Relaxed crystal structures

NiS (R3m), no spin, relaxed in r2SCAN:
{"group": "R3m", "cell": {"a": 9.509, "c": 3.129}, "sites": [["Ni", "9b", 0.9125, 0.0875, 0.4755], ["S", "9b", 0.112, 0.888, -0.0012]]}

NiS (P42/m), relaxed in r2SCAN:
{"group": "P4_2/m", "cell": {"a": 6.08, "c": 6.247}, "sites": [["Ni", "2e", 0, 0, 0.25], ["Ni", "2c", 0, 0.5, 0], ["Ni", "4j", 0.4673, 0.2592, 0], ["S", "8k", 0.1913, 0.3105, 0.2279]]}
